Relaxed structures: In0.125Al0.875N/Al0.875Ga0.125N on AlN(0001)

Each layer is strained to the substrate's lattice, and an alloy is one quasirandom cell.

A superlattice of the two layers (Al42Ga2In4N48), relaxed in r2SCAN:
96
Lattice="6.204 0 0 -3.102 5.3728 0 0 0 30.3879" pbc="T T T"
N 1.678 0.84 0.567
N 4.525 0.84 0.56
N 3.102 3.578 0.639
N -0.001 3.728 0.601
Al -1.56 4.5 1.233
Al 1.559 4.501 1.23
In -0.002 1.782 1.3
Al 3.102 1.786 1.263
N -1.671 4.567 3.123
N 1.672 4.568 3.121
N 3.102 1.793 3.218
N 0 1.67 3.394
Al 3.102 3.603 3.809
Al 1.565 0.886 3.887
Al 4.64 0.886 3.887
In 0.001 3.646 3.929
N 3.102 3.585 5.742
N 1.562 0.876 5.799
N 4.643 0.876 5.799
N 0 3.579 6.033
Al 0 1.756 6.441
Al 3.102 1.795 6.388
Al -1.578 4.477 6.453
Al 1.578 4.477 6.454
N 0 1.775 8.348
N 3.102 1.805 8.278
N -1.576 4.477 8.33
N 1.577 4.477 8.33
Al 1.573 0.892 8.908
Al 4.632 0.892 8.908
Al 0 3.598 8.89
Al 3.102 3.572 8.946
N 1.683 0.84 10.771
N 4.523 0.84 10.771
N 3.102 3.571 10.85
N 0 3.723 10.784
Al -1.556 4.495 11.429
Al 1.557 4.495 11.428
In 0.001 1.783 11.501
Al 3.103 1.784 11.477
N -1.672 4.563 13.321
N 1.672 4.563 13.321
N 3.103 1.792 13.424
N 0 1.666 13.595
Al 3.102 3.601 14.014
Al 1.566 0.882 14.086
Al 4.638 0.882 14.087
In 0.001 3.643 14.127
N 1.565 0.872 15.992
N 4.64 0.871 15.996
N 3.102 3.581 15.953
N 0.001 3.576 16.229
Al 0.001 1.75 16.624
Al 3.102 1.786 16.596
Al -1.574 4.477 16.653
Al 1.574 4.476 16.659
N 0.001 1.763 18.515
N 3.1 1.788 18.495
N -1.57 4.478 18.529
N 1.568 4.476 18.541
Al 1.552 0.89 19.121
Al 4.651 0.894 19.117
Al -0.004 3.57 19.079
Al 3.106 3.571 19.128
N 1.554 0.891 21.012
N 4.649 0.933 21.002
N -0.037 3.557 20.974
N 3.138 3.554 21.004
Al 0.003 1.791 21.602
Al 3.098 1.786 21.617
Al -1.547 4.473 21.611
Ga 1.545 4.469 21.612
N 0.035 1.812 23.491
N 3.068 1.808 23.502
N -1.548 4.477 23.512
N 1.549 4.438 23.554
Al 1.548 0.894 24.116
Ga 4.657 0.903 24.137
Al -0.007 3.577 24.127
Al 3.11 3.58 24.119
N 1.547 0.898 26.013
N -0.003 3.579 26.019
N 3.105 3.583 26.004
N 4.657 0.9 26.082
Al 0.007 1.798 26.641
Al 3.095 1.801 26.612
Al -1.555 4.477 26.61
Al 1.555 4.468 26.615
N 0.003 1.8 28.54
N 3.097 1.807 28.488
N -1.558 4.477 28.497
N 1.557 4.472 28.5
Al 1.571 0.893 29.091
Al 4.632 0.894 29.081
Al -0.001 3.608 29.108
Al 3.102 3.581 29.115

A superlattice of the two layers (Al42Ga3In3N48), relaxed in r2SCAN:
96
Lattice="6.204 0 0 -3.102 5.3728 0 0 0 30.3879" pbc="T T T"
N -0.002 1.65 0.601
N -1.673 4.548 0.603
N 3.102 1.791 0.686
N 1.669 4.548 0.667
Al 1.539 0.891 1.286
Al 4.663 0.9 1.301
Al 3.108 3.59 1.294
In -0.011 3.574 1.35
N 1.544 0.898 3.214
N 4.663 0.903 3.223
N 3.107 3.591 3.208
N 0.001 3.585 3.46
Al 3.103 1.8 3.819
Al 0.003 1.773 3.905
Al -1.574 4.493 3.886
Al 1.579 4.493 3.879
N 3.102 1.807 5.716
N 0.002 1.785 5.805
N -1.572 4.49 5.768
N 1.575 4.489 5.764
Al 0.002 3.611 6.339
Al 1.576 0.9 6.359
Al 4.631 0.899 6.356
Al 3.103 3.581 6.381
N 1.682 0.847 8.225
N 4.523 0.846 8.222
N 0.001 3.731 8.236
N 3.103 3.577 8.294
Al 3.103 1.791 8.931
Al -1.556 4.501 8.883
Al 1.558 4.501 8.883
In 0 1.79 8.958
N -1.671 4.564 10.781
N 1.672 4.565 10.781
N 3.103 1.795 10.885
N 0 1.668 11.056
Al 1.566 0.884 11.549
Al 3.102 3.603 11.479
Al 4.639 0.884 11.551
In 0.001 3.645 11.596
N 3.102 3.581 13.425
N 1.565 0.872 13.463
N 4.64 0.871 13.467
N 0.001 3.576 13.701
Al 0.001 1.75 14.1
Al 3.102 1.786 14.072
Al -1.574 4.477 14.129
Al 1.574 4.476 14.136
N 0.001 1.761 15.996
N 3.1 1.786 15.977
N -1.569 4.477 16.01
N 1.568 4.474 16.022
Al 1.552 0.888 16.607
Al 4.651 0.893 16.603
Al -0.005 3.568 16.564
Al 3.106 3.569 16.612
N 1.554 0.888 18.503
N 4.649 0.93 18.492
N -0.038 3.554 18.464
N 3.138 3.551 18.492
Al 0.003 1.788 19.096
Al 3.098 1.784 19.11
Al -1.548 4.469 19.104
Ga 1.546 4.465 19.104
N 0.035 1.808 20.99
N 3.068 1.806 20.999
N -1.55 4.471 21.01
N 1.55 4.433 21.051
Al 1.549 0.889 21.615
Ga 4.655 0.897 21.634
Al -0.007 3.574 21.629
Al 3.109 3.575 21.627
N 1.549 0.891 23.513
N -0.003 3.576 23.523
N 3.104 3.578 23.523
N 4.654 0.893 23.584
Al 0.008 1.791 24.135
Al 3.094 1.79 24.125
Al -1.55 4.475 24.124
Al 1.549 4.465 24.133
N 0.005 1.791 26.026
N 3.095 1.789 26.009
N -1.55 4.477 26.019
N 1.548 4.47 26.03
Al 1.555 0.895 26.622
Al 4.648 0.899 26.603
Al -0.004 3.578 26.631
Al 3.104 3.573 26.612
N 1.56 0.899 28.515
N 4.642 0.939 28.49
N -0.036 3.561 28.532
N 3.136 3.551 28.495
Al -0.001 1.769 29.113
Al 3.101 1.789 29.144
Al -1.569 4.487 29.116
Ga 1.566 4.488 29.122
